Relaxed structures from a DFT study of interstitial N in a stack of amorphous HfO2 between TiN(001) electrodes with 5.2 more O per nm²

They can include metastable forms and reference structures, such as a clean host or a free molecule. Learned potentials proposed many of the starting structures, and made any amorphous part.

A periodic cell (Hf53N66O118Ti65), relaxed in r2SCAN:
302
Lattice="10.79 0 0 0 10.79 0 0.7237 -0.3621 28.615" pbc="T T T"
Ti 10.09 3.128 0.039
Ti 2.501 8.161 0.045
N 2.116 10.213 0.012
Ti 4.339 10.667 0.011
N 3.902 1.909 0.107
N 9.683 5.205 0.066
N 3.008 6.072 0.088
N 7.211 6.878 0.11
N 0.524 7.711 0.147
N 4.767 8.569 0.144
N 8.866 9.372 0.097
N 6.352 0.257 0.187
N 10.473 1.084 0.211
N 7.991 2.719 0.21
N 1.365 3.538 0.181
N 5.549 4.39 0.158
N 2.608 8.142 2.145
Ti 6.393 0.269 2.193
N 8.426 0.653 2.205
Ti 10.472 1.034 2.225
N 1.788 1.483 2.166
Ti 3.906 1.904 2.21
N 5.947 2.31 2.207
Ti 7.985 2.71 2.214
N 10.082 3.145 2.184
Ti 1.383 3.541 2.235
N 3.455 3.977 2.155
Ti 5.544 4.373 2.208
N 7.611 4.804 2.177
Ti 9.67 5.236 2.233
N 0.954 5.636 2.173
Ti 3.021 6.052 2.208
N 5.118 6.473 2.168
Ti 7.223 6.883 2.217
N 9.257 7.299 2.172
Ti 0.492 7.743 2.205
Ti 4.731 8.565 2.19
N 6.79 8.966 2.172
Ti 8.869 9.381 2.199
N 0.117 9.791 2.228
Ti 2.137 10.213 2.193
N 4.279 10.62 2.156
N 10.5 1.073 4.337
Ti 1.793 1.478 4.297
N 3.868 1.9 4.324
Ti 5.95 2.296 4.341
N 8.013 2.724 4.345
Ti 10.079 3.136 4.301
N 1.377 3.561 4.327
Ti 3.464 3.963 4.286
N 5.529 4.378 4.311
Ti 7.599 4.793 4.316
N 9.674 5.226 4.311
Ti 0.954 5.639 4.304
N 3.033 6.048 4.287
Ti 5.112 6.462 4.312
N 7.186 6.886 4.301
Ti 9.254 7.315 4.343
N 0.537 7.719 4.312
Ti 2.622 8.143 4.299
N 4.693 8.546 4.306
Ti 6.767 8.978 4.311
N 8.841 9.38 4.337
N 2.201 10.207 4.303
Ti 4.277 10.632 4.276
N 6.356 0.242 4.369
Ti 8.424 0.648 4.353
Ti 0.112 9.803 4.362
N 8.464 0.67 6.443
Ti 10.524 1.104 6.429
N 10.103 3.158 6.441
Ti 1.381 3.554 6.406
N 3.452 3.958 6.442
Ti 5.53 4.338 6.395
N 7.607 4.803 6.447
Ti 9.69 5.207 6.398
N 0.953 5.64 6.446
Ti 3.006 6.008 6.36
N 5.104 6.443 6.413
Ti 7.198 6.884 6.393
Ti 0.533 7.727 6.406
N 2.614 8.123 6.445
Ti 4.696 8.561 6.395
N 6.758 8.943 6.445
Ti 2.247 10.237 6.422
N 4.255 10.614 6.374
N 1.8 1.497 6.463
Ti 3.861 1.886 6.456
N 5.932 2.316 6.451
Ti 8.045 2.721 6.479
N 9.258 7.322 6.481
Ti 8.784 9.415 6.476
N 10.92 9.799 6.485
Ti 6.318 0.238 6.646
N 2.994 6.003 8.438
N 7.188 6.826 8.446
N 6.759 0.733 8.538
N 10.584 1.125 8.508
N 3.849 1.896 8.534
N 8.091 2.835 8.505
N 1.389 3.588 8.544
N 5.558 4.367 8.478
N 9.666 5.261 8.473
Ti 5.066 6.339 8.514
N 0.545 7.745 8.535
N 4.627 8.385 8.51
N 2.196 10.213 8.495
Ti 2.663 8.053 8.598
N 8.796 9.409 8.569
Ti 11 9.797 8.649
N 5.897 10.5 8.587
Ti 7.682 4.855 8.706
Ti 0.963 5.639 8.72
Ti 9.242 7.379 8.656
Ti 8.674 0.693 8.939
Ti 1.725 1.565 8.854
Ti 5.911 2.464 8.869
Ti 10.103 3.228 8.889
Ti 3.392 3.967 8.881
Ti 6.573 8.68 8.895
Ti 4.023 -0.058 9.164
O 5.012 6.083 10.363
O 0.702 5.818 10.495
O 2.685 7.973 10.493
O 0.303 9.789 10.522
O 5.722 2.476 10.65
O 10.017 3.475 10.596
O 7.648 4.93 10.601
O 9.341 7.397 10.575
O 8.82 0.837 10.681
O 1.77 1.495 10.721
O 3.659 3.824 10.656
O 6.34 8.419 10.716
O 4.079 0.285 10.868
Hf 0.695 7.859 11.291
Hf 5.792 4.436 11.387
Hf 9.646 5.274 11.612
Hf 4.406 7.574 11.619
Hf 3.693 2.063 12.017
Hf 7.969 8.467 11.974
Hf 0.931 0.213 12.114
O 7.326 10.419 12.399
Hf 8.418 1.366 12.564
O 7.27 2.947 12.612
O 5.529 6.121 12.741
O 10.909 6.594 12.718
O 9.755 8.97 12.732
O 1.618 9.146 12.66
O 8.321 6.523 12.844
O 2.985 6.801 12.878
O 4.532 8.995 13.006
O 10.425 1.421 13.067
O 2.352 3.495 13.056
O 4.813 3.672 13.064
O 2.471 0.896 13.206
O 9.983 4.198 13.199
O 4.929 1.172 13.631
O 7.014 8.322 13.781
Hf 3.328 5.157 13.972
Hf 6.074 10.139 14.044
Hf 0.639 3.274 14.139
Hf 9.765 7.479 14.168
Hf 2.823 8.616 14.268
O 7.48 1.093 14.501
Hf 6.245 2.817 14.465
Hf 6.651 6.334 14.453
O 7.382 4.49 14.742
O 1.575 4.948 15.02
O 0.81 7.817 14.995
Hf 3.296 0.953 15.224
O 4.912 5.237 15.253
O 4.37 9.861 15.271
O 1.872 10.128 15.275
O 3.194 7.007 15.507
O 9.257 8.904 15.536
O 1.692 2.124 15.617
O 8.556 6.494 15.572
O 10.135 3.327 15.838
O 10.079 0.673 15.889
O 4.736 2.416 15.91
O 6.821 9.943 16.03
O 6.181 7.333 16.213
Hf 11 9.582 16.315
Hf 8.69 4.54 16.397
O 7.355 2.721 16.461
Hf 8.184 0.735 16.56
Hf 1.362 6.487 16.567
Hf 4.561 6.388 17.097
Hf 7.887 8.227 17.07
O 3.536 0.433 17.225
Hf 11.137 2.025 17.171
O 10.473 5.532 17.201
Hf 5.072 9.82 17.326
O 0.624 8.054 17.556
Hf 5.656 2.744 17.72
O 4.011 8.239 17.716
O 8.973 9.901 17.782
O 0.772 0.089 17.873
O 6.443 0.787 17.937
O 5.756 4.752 17.873
O 2.729 5.795 17.897
O 9.33 1.686 18.154
O 8.17 6.688 18.311
O 8.391 4.322 18.363
O 6.5 8.866 18.518
O 1.742 2.247 18.624
Hf 2.639 0.431 19.061
Hf 9.942 5.915 19.121
O 4.507 2.027 19.257
O 10.666 3.936 19.428
O 4.921 6.473 19.388
Hf 10.078 10.487 19.433
O 4.541 10.236 19.462
Hf 6.861 5.473 19.611
O 6.794 2.84 19.679
Hf 8.865 2.855 19.872
O 9.683 8.354 19.879
Hf 6.273 0.652 20.016
Hf 2.921 6.101 20.02
O 0.923 6.531 20.008
O 1.318 9.903 19.987
O 2.95 4.104 20.182
Hf 5.247 8.357 20.261
O 8.306 0.66 20.354
O 10.584 1.512 20.482
Hf 1.257 2.975 20.59
O 8.672 5.07 20.644
O 7.139 7.286 20.607
O 3.056 8.008 20.79
O 2.639 1.368 20.879
Hf 4.471 3.03 21.047
Hf 0.785 8.315 21.079
O 5.662 4.66 21.337
O 6.415 9.75 21.29
Hf 8.491 8.465 21.624
O 10.161 9.894 21.569
O 5.509 1.415 21.777
O 8.907 2.88 21.978
O 0.603 4.298 22.044
O 9.879 7.13 22.141
O 2.991 5.906 22.15
O 5.216 7.418 22.163
Hf 9.575 0.959 22.36
O 3.846 9.99 22.399
O 3.103 2.976 22.63
Hf 9.442 4.992 22.663
Hf 2.723 0.819 22.873
O 0.701 1.399 23.003
O 1.401 8.357 23.023
O 8.169 10.287 22.958
Hf 3.468 7.855 23.068
Hf 5.773 -0.2 23.187
Hf 5.868 5.615 23.167
O 7.733 5.976 23.209
Hf 2.018 4.728 23.475
O 6.401 3.746 24.217
O 10.906 5.729 24.186
O 4.226 1.103 24.257
O 6.832 1.09 24.393
O 9.296 3.882 24.412
O 3.948 4.539 24.413
O 6.602 9.161 24.437
O 9.44 1.182 24.524
O 1.854 -0.059 24.564
O 2.419 6.624 24.619
O 4.969 6.808 24.576
O 9.666 8.827 24.605
O 4.073 9.102 24.659
O 1.225 3.341 24.847
Hf 11.23 7.707 24.762
Hf 4.843 2.825 25.081
Hf 8.312 10.163 25.106
Hf 11.396 1.444 25.211
Hf 7.907 2.617 25.214
Hf 10.501 4.599 25.947
Hf 5.604 8.265 25.95
Hf 3.683 5.787 26.072
Hf 2.978 9.941 26.082
O 1.245 8.838 26.355
O 6.22 2.517 26.532
O 10.181 6.661 26.556
O 10.248 -0.188 26.718
O 2.277 1.048 26.731
O 8.079 0.997 26.733
O 8.482 4.197 26.72
O 1.699 5.243 26.744
O 7.524 8.812 26.718
O 10.646 2.665 26.796
O 4.03 3.776 26.752
O 5.703 6.244 26.786
O 3.603 7.815 26.798
O 4.968 10.148 26.775
Ti 11.367 9.555 28.027
Ti 9.142 0.395 28.201
Ti 6.733 1.903 28.197
Ti 10.019 6.875 28.359
Ti 8.296 4.424 28.505
Ti 7.547 8.607 28.544
Ti 2.463 1.149 28.569
Ti 4.197 3.57 28.59
Ti 1.688 5.237 28.577
Ti 5.892 6.116 28.58

A periodic cell (Hf53N65O118Ti65), relaxed in r2SCAN:
301
Lattice="10.79 0 0 0 10.79 0 0.7237 -0.3621 28.615" pbc="T T T"
Ti 3.464 3.946 0.005
N 2.105 10.22 0.027
Ti 4.336 10.675 0.034
N 3.899 1.917 0.13
Ti 10.096 3.137 0.055
N 9.681 5.215 0.084
N 3.002 6.079 0.113
N 7.207 6.888 0.117
Ti 2.493 8.157 0.064
N 8.862 9.382 0.104
N 6.346 0.264 0.203
N 10.475 1.099 0.225
N 7.989 2.727 0.223
N 1.366 3.548 0.202
N 5.548 4.404 0.184
N 0.524 7.714 0.164
N 4.766 8.576 0.165
Ti 6.393 0.278 2.222
N 8.428 0.664 2.201
Ti 10.467 1.043 2.232
N 1.787 1.492 2.193
Ti 3.911 1.917 2.233
N 5.944 2.324 2.233
Ti 7.977 2.729 2.222
N 10.082 3.153 2.202
N 3.456 3.987 2.183
Ti 5.538 4.386 2.228
N 7.61 4.814 2.191
Ti 9.672 5.246 2.245
N 0.954 5.641 2.197
Ti 3.022 6.062 2.23
N 5.115 6.485 2.187
Ti 7.216 6.896 2.231
N 9.258 7.307 2.181
Ti 0.497 7.746 2.224
N 2.608 8.153 2.17
Ti 4.72 8.569 2.207
N 6.789 8.977 2.183
Ti 8.879 9.387 2.2
N 0.117 9.801 2.235
Ti 2.135 10.219 2.211
N 4.272 10.632 2.181
Ti 1.386 3.554 2.263
N 6.357 0.259 4.348
Ti 8.435 0.67 4.328
Ti 1.788 1.489 4.329
N 3.869 1.912 4.343
Ti 10.087 3.137 4.32
Ti 3.451 3.974 4.314
N 5.527 4.402 4.328
Ti 7.612 4.82 4.333
N 9.678 5.227 4.332
Ti 0.948 5.64 4.332
N 3.032 6.061 4.324
Ti 5.113 6.485 4.34
N 7.19 6.897 4.3
Ti 9.266 7.308 4.345
N 0.541 7.726 4.338
Ti 2.615 8.153 4.33
N 4.693 8.563 4.312
Ti 6.773 8.986 4.346
N 8.85 9.389 4.325
N 2.199 10.219 4.325
Ti 4.272 10.638 4.302
N 10.504 1.083 4.363
Ti 5.952 2.319 4.399
N 8.016 2.74 4.351
N 1.376 3.568 4.357
Ti 0.121 9.817 4.368
N 8.435 0.679 6.405
Ti 1.391 3.554 6.447
Ti 5.522 4.379 6.421
N 7.601 4.828 6.448
Ti 9.699 5.179 6.436
Ti 3.015 6.025 6.417
N 5.107 6.482 6.449
Ti 7.207 6.903 6.377
Ti 0.544 7.72 6.447
Ti 4.664 8.591 6.409
N 6.768 8.983 6.439
Ti 6.384 0.282 6.498
Ti 10.475 1.111 6.52
N 1.8 1.506 6.489
Ti 3.862 1.907 6.463
N 5.948 2.331 6.514
Ti 8.04 2.696 6.493
N 10.096 3.147 6.491
N 3.458 3.979 6.483
N 0.958 5.635 6.49
N 9.273 7.297 6.459
N 2.61 8.139 6.478
Ti 8.855 9.457 6.465
N 10.922 9.815 6.508
Ti 2.204 10.248 6.456
N 4.28 10.636 6.465
N 7.202 6.929 8.425
N 8.888 9.266 8.441
N 10.652 1.132 8.527
N 3.861 1.913 8.504
N 7.979 2.88 8.472
N 9.663 5.18 8.496
N 3.027 6.018 8.493
Ti 5.124 6.481 8.55
N 4.66 8.569 8.513
Ti 6.795 8.954 8.517
N 2.223 10.219 8.511
N 6.281 0.257 8.616
Ti 5.98 2.349 8.611
N 1.409 3.56 8.587
N 5.563 4.402 8.569
Ti 7.616 4.873 8.638
Ti 9.257 7.333 8.6
N 0.528 7.748 8.56
Ti 2.626 8.141 8.6
Ti 0.974 5.555 8.732
Ti 10.817 9.904 8.678
Ti 1.832 1.555 8.795
Ti 9.93 3.046 8.871
Ti 3.486 3.998 8.854
Ti 4.23 10.633 8.895
O 5.231 6.334 10.428
O 6.754 9.02 10.369
O 7.642 4.977 10.526
O 0.635 5.75 10.513
O 2.548 7.927 10.514
O 5.795 2.241 10.641
O 9.292 7.313 10.561
O 11.007 9.818 10.554
O 4.496 0.104 10.693
Ti 6.634 0.303 10.652
O 2.042 1.41 10.721
O 9.784 3.271 10.676
O 3.808 3.855 10.669
O 8.258 1.025 10.88
Hf 5.835 4.378 11.328
Hf 0.549 7.825 11.261
Hf 9.564 5.251 11.521
Hf 4.108 7.404 11.696
Hf 3.813 1.959 11.901
Hf 7.883 8.327 11.914
Hf 1.099 0.173 12.07
O 6.978 10.25 12.347
Hf 8.857 2.144 12.427
O 7.244 3.331 12.522
O 10.794 6.508 12.713
O 9.591 8.864 12.679
O 1.512 9.053 12.664
O 5.314 5.924 12.814
O 8.229 6.387 12.803
O 10.727 1.458 13.018
O 2.385 3.33 13.016
O 4.827 3.491 13.032
O 2.813 6.643 12.957
O 4.429 8.833 13.002
O 2.726 0.686 13.134
O 9.887 3.957 13.097
O 5.099 1.052 13.644
O 6.96 8.176 13.755
Hf 3.438 4.96 13.868
Hf 5.946 9.946 14.012
O 7.905 1.393 14.21
Hf 0.713 3.28 14.154
Hf 9.665 7.43 14.152
Hf 2.702 8.588 14.326
Hf 6.358 2.7 14.376
Hf 6.546 6.268 14.493
O 7.285 4.463 14.843
O 1.667 4.921 14.972
O 0.731 7.776 14.972
Hf 3.344 0.932 15.197
O 4.79 5.315 15.316
O 4.303 9.786 15.285
O 1.821 10.137 15.268
O 9.205 8.885 15.499
O 1.73 2.1 15.559
O 8.505 6.446 15.56
O 3.144 7.197 15.697
O 10.147 0.662 15.839
O 4.775 2.414 15.832
O 10.167 3.318 15.813
O 6.82 10.07 15.897
O 6.148 7.389 16.226
Hf 10.955 9.547 16.305
Hf 8.26 0.743 16.447
O 7.385 2.642 16.431
Hf 8.691 4.503 16.402
Hf 1.355 6.466 16.549
Hf 7.897 8.204 17.087
O 3.562 0.44 17.197
Hf 11.174 1.994 17.152
O 10.467 5.492 17.183
Hf 4.529 6.424 17.169
Hf 5.113 9.849 17.312
O 0.591 8.016 17.542
Hf 5.667 2.737 17.666
O 9.016 9.907 17.708
O 0.792 0.058 17.848
O 5.78 4.752 17.842
O 6.439 0.772 17.897
O 2.701 5.808 17.919
O 4.109 8.272 17.931
O 9.368 1.673 18.108
O 8.189 6.663 18.291
O 8.402 4.289 18.352
O 6.571 8.918 18.488
O 1.741 2.221 18.626
Hf 2.642 0.41 19.046
Hf 9.956 5.871 19.114
O 4.512 2.061 19.21
O 10.684 3.925 19.448
O 4.904 6.411 19.413
Hf 10.084 10.486 19.413
O 4.564 10.275 19.451
O 6.818 2.821 19.637
Hf 6.853 5.441 19.614
Hf 8.886 2.834 19.859
O 9.645 8.405 19.853
Hf 6.292 0.66 19.974
Hf 2.89 6.096 20.048
O 0.895 6.542 20.021
O 1.308 9.898 19.982
O 2.929 4.096 20.152
Hf 5.217 8.348 20.204
O 8.321 0.646 20.315
O 10.59 1.501 20.474
Hf 1.272 2.948 20.646
O 8.666 5.055 20.631
O 7.115 7.274 20.559
O 3.043 8.014 20.793
O 2.667 1.331 20.863
Hf 4.45 3.02 21.014
Hf 0.758 8.323 21.096
O 6.416 9.734 21.248
O 5.663 4.625 21.331
Hf 8.454 8.484 21.576
O 10.154 9.896 21.58
O 5.526 1.426 21.737
O 8.905 2.867 21.962
O 0.58 4.309 22.045
O 9.84 7.143 22.105
O 5.203 7.408 22.137
O 2.984 5.901 22.153
Hf 9.579 0.957 22.363
O 3.872 9.988 22.415
O 3.009 2.99 22.551
Hf 9.426 4.999 22.661
Hf 2.725 0.81 22.877
O 8.132 10.307 22.943
O 0.705 1.402 22.987
O 1.393 8.354 23.029
Hf 5.812 -0.167 23.143
Hf 3.472 7.862 23.07
Hf 5.848 5.608 23.157
O 7.711 5.972 23.188
Hf 1.997 4.73 23.48
O 4.237 1.157 24.208
O 6.405 3.763 24.249
O 10.882 5.746 24.184
O 6.833 1.111 24.401
O 9.289 3.887 24.411
O 3.931 4.508 24.405
O 6.566 9.189 24.439
O 9.444 1.178 24.523
O 1.862 -0.041 24.576
O 2.408 6.612 24.622
O 4.958 6.802 24.569
O 9.658 8.844 24.608
O 4.022 9.082 24.688
O 1.208 3.348 24.847
Hf 11.219 7.717 24.785
Hf 4.863 2.829 25.117
Hf 8.292 10.17 25.113
Hf 11.395 1.449 25.228
Hf 7.918 2.623 25.237
Hf 10.494 4.611 25.955
Hf 5.582 8.271 25.95
Hf 3.673 5.781 26.073
Hf 2.96 9.935 26.114
O 1.234 8.837 26.372
O 6.238 2.522 26.565
O 10.182 6.669 26.566
O 10.267 -0.17 26.732
O 8.088 0.986 26.734
O 2.283 1.06 26.744
O 8.489 4.208 26.731
O 7.506 8.821 26.718
O 10.646 2.676 26.806
O 4.039 3.79 26.771
O 1.695 5.242 26.756
O 5.689 6.254 26.794
O 3.594 7.805 26.819
O 4.951 10.147 26.791
Ti 11.367 9.565 28.053
Ti 9.144 0.404 28.212
Ti 6.725 1.911 28.236
Ti 10.016 6.884 28.378
Ti 8.294 4.437 28.523
Ti 7.537 8.618 28.546
Ti 2.466 1.16 28.584
Ti 1.684 5.245 28.593
Ti 5.892 6.129 28.592
